Relaxed structures: Fd-3m HfMo2(100) on Cmc21 SrBi2Ta2O9(100)

1 cell of HfMo2(100) on 1 of SrBi2Ta2O9(100), with [01-1] along [001]; the film is strained by +3.8% and +3.6% in the plane and −3.8% along its normal. The learned potential PET-MAD placed the film on the substrate, for up to three pairs of terminations. DFT then relaxed up to 6 Å on each side of the interface, with the rest of the substrate held and the rest of the film rigid, and the same atoms of each slab alone.

The interface (8 Bi, 7 Hf, 14 Mo, 36 O, 4 Sr and 8 Ta atoms), relaxed in r2SCAN+rVV10:
77
Lattice="5.518 0 0 0 5.5331 0 0 0 50.4" pbc="T T F"
O 1.394 0.342 6.801
O 4.155 5.213 6.801
Bi 5.297 0.95 7.91
Bi 2.537 4.596 7.898
O 2.872 0.779 9.211
O 0.115 4.758 9.211
Ta 2.834 1.353 11.012
O 4.294 2.709 10.95
O 1.533 2.82 10.957
Ta 0.074 4.178 11.011
O 1.445 0.042 11.471
O 4.205 5.49 11.472
Sr 0.034 1.392 13.088
O 2.891 1.611 13.088
O 0.132 3.922 13.088
Sr 2.792 4.141 13.088
O 1.41 0.084 14.801
O 4.169 5.449 14.801
Ta 2.833 1.373 15.19
O 4.364 2.648 15.189
O 1.605 2.885 15.189
Ta 0.073 4.16 15.19
O 2.911 1.032 17.038
O 0.152 4.501 17.038
Bi 5.305 1.216 18.033
Bi 2.546 4.317 18.033
O 4.055 2.712 19.244
O 1.296 2.821 19.244
O 1.296 0.055 19.31
O 4.055 5.478 19.31
Bi 2.546 1.55 20.521
Bi 5.305 3.983 20.521
O 0.152 1.734 21.516
O 2.911 3.799 21.516
O 1.605 0.118 23.365
Ta 0.073 1.393 23.364
Ta 2.833 4.14 23.364
O 4.364 5.415 23.365
O 4.169 2.682 23.753
O 1.41 2.851 23.753
O 0.132 1.156 25.466
Sr 2.792 1.375 25.466
Sr 0.034 4.158 25.466
O 2.891 4.378 25.466
O 4.223 2.74 27.185
O 1.432 2.792 27.182
O 1.51 0.047 27.507
Ta 2.835 4.109 27.531
O 4.255 5.529 27.5
Ta 0.081 1.377 27.58
O 2.878 3.917 29.382
O 0.1 1.616 29.517
Bi 0.037 4.289 30.261
Bi 2.839 0.317 30.592
Hf 0.105 1.52 31.596
O 1.78 2.439 32.126
O 4.405 2.528 32.828
Mo 1.552 4.446 32.856
Mo 4.032 4.534 32.893
Hf 2.724 1.669 33.785
Mo 0.011 0.141 34.625
Mo 5.428 2.959 34.727
Hf 2.684 4.366 35.601
Mo 1.327 1.58 36.483
Mo 4.098 1.574 36.49
Hf 5.464 4.341 37.392
Mo 2.705 0.191 38.297
Mo 2.705 2.957 38.298
Hf 5.464 1.577 39.206
Mo 1.325 4.343 40.125
Mo 4.088 4.343 40.125
Hf 2.706 1.575 40.955
Mo 5.468 0.18 41.935
Mo 5.464 2.965 41.936
Hf 2.708 4.346 42.738
Mo 1.56 1.581 43.556
Mo 3.867 1.579 43.563

The strained slab of Fd-3m HfMo2(100) alone (7 Hf and 14 Mo atoms), relaxed in r2SCAN+rVV10:
21
Lattice="5.518 0 0 0 5.5331 0 0 0 25.6" pbc="T T F"
Hf 5.509 1.499 7.128
Mo 1.466 4.264 7.882
Mo 4.048 4.263 7.888
Hf 2.753 1.497 8.712
Mo 5.51 0.107 9.507
Mo 5.509 2.887 9.505
Hf 2.744 4.265 10.468
Mo 1.355 1.499 11.356
Mo 4.144 1.498 11.359
Hf 5.509 4.263 12.248
Mo 2.751 0.114 13.153
Mo 2.751 2.879 13.155
Hf 5.51 1.499 14.063
Mo 1.371 4.266 14.982
Mo 4.134 4.265 14.981
Hf 2.752 1.498 15.811
Mo 5.514 0.103 16.791
Mo 5.51 2.887 16.793
Hf 2.754 4.269 17.595
Mo 1.605 1.504 18.412
Mo 3.913 1.502 18.42

The interface (8 Bi, 7 Hf, 14 Mo, 36 O, 4 Sr and 8 Ta atoms), relaxed in r2SCAN+rVV10:
77
Lattice="5.518 0 0 0 5.5331 0 0 0 50.4" pbc="T T F"
O 1.394 0.342 6.606
O 4.155 5.213 6.606
Bi 5.297 0.95 7.716
Bi 2.537 4.596 7.704
O 2.872 0.779 9.017
O 0.115 4.758 9.017
Ta 2.834 1.353 10.818
O 4.294 2.709 10.756
O 1.533 2.82 10.762
Ta 0.074 4.178 10.817
O 1.445 0.042 11.277
O 4.205 5.49 11.277
Sr 0.034 1.392 12.894
O 2.891 1.611 12.894
O 0.132 3.922 12.894
Sr 2.792 4.141 12.894
O 1.41 0.084 14.607
O 4.169 5.449 14.607
Ta 2.833 1.373 14.996
O 4.364 2.648 14.995
O 1.605 2.885 14.995
Ta 0.073 4.16 14.996
O 2.911 1.032 16.844
O 0.152 4.501 16.844
Bi 5.305 1.216 17.839
Bi 2.546 4.317 17.839
O 1.296 0.055 19.115
O 4.055 2.712 19.05
O 1.296 2.821 19.05
O 4.055 5.478 19.115
Bi 2.546 1.55 20.327
Bi 5.305 3.983 20.327
O 0.152 1.734 21.321
O 2.911 3.799 21.321
O 1.605 0.118 23.17
Ta 0.073 1.393 23.17
Ta 2.833 4.14 23.17
O 4.364 5.415 23.17
O 4.169 2.682 23.558
O 1.41 2.851 23.558
O 0.132 1.156 25.271
Sr 2.792 1.375 25.271
Sr 0.034 4.158 25.271
O 2.891 4.378 25.271
O 4.21 2.751 26.916
O 1.458 2.779 27.042
O 4.213 0.016 27.27
Ta 0.096 1.397 27.364
Ta 2.875 4.11 27.364
O 1.468 5.531 27.37
O 5.31 1.661 29.211
O 3.074 3.944 29.235
Bi 3.172 0.974 29.798
Bi 0.488 4.919 30.625
O 2.37 2.364 31.342
Mo 3.432 4.122 31.399
Hf 0.741 2.554 32.445
O 4.462 1.721 32.617
Mo 2.076 5.256 33.244
Mo 4.787 5.338 33.242
Hf 3.513 2.603 34.193
Mo 0.813 1.174 35.118
Mo 0.75 3.964 35.074
Hf 3.534 5.362 35.982
Mo 2.164 2.576 36.917
Mo 4.923 2.576 36.872
Hf 0.797 5.338 37.796
Mo 3.557 1.188 38.7
Mo 3.557 3.954 38.702
Hf 0.801 2.572 39.591
Mo 2.183 5.337 40.548
Mo 4.939 5.341 40.454
Hf 3.545 2.574 41.411
Mo 0.765 1.212 42.296
Mo 0.757 3.934 42.296
Hf 3.671 5.343 43.02
Mo 5.043 2.577 43.776

The strained slab of Fd-3m HfMo2(100) alone (7 Hf and 14 Mo atoms), relaxed in r2SCAN+rVV10:
21
Lattice="5.518 0 0 0 5.5331 0 0 0 25.6" pbc="T T F"
Mo 3.547 4.053 6.775
Hf 0.774 2.747 7.577
Mo 2.187 5.304 8.308
Mo 4.877 5.315 8.298
Hf 3.532 2.604 9.201
Mo 0.776 1.231 10.023
Mo 0.779 4.008 10.149
Hf 3.537 5.379 10.988
Mo 2.162 2.596 11.906
Mo 4.923 2.598 11.885
Hf 0.785 5.365 12.799
Mo 3.544 1.215 13.704
Mo 3.544 3.981 13.705
Hf 0.789 2.599 14.594
Mo 4.926 5.368 15.457
Mo 2.17 5.364 15.551
Hf 3.532 2.601 16.415
Mo 0.753 1.239 17.3
Mo 0.745 3.961 17.299
Hf 3.659 5.37 18.023
Mo 5.031 2.604 18.779
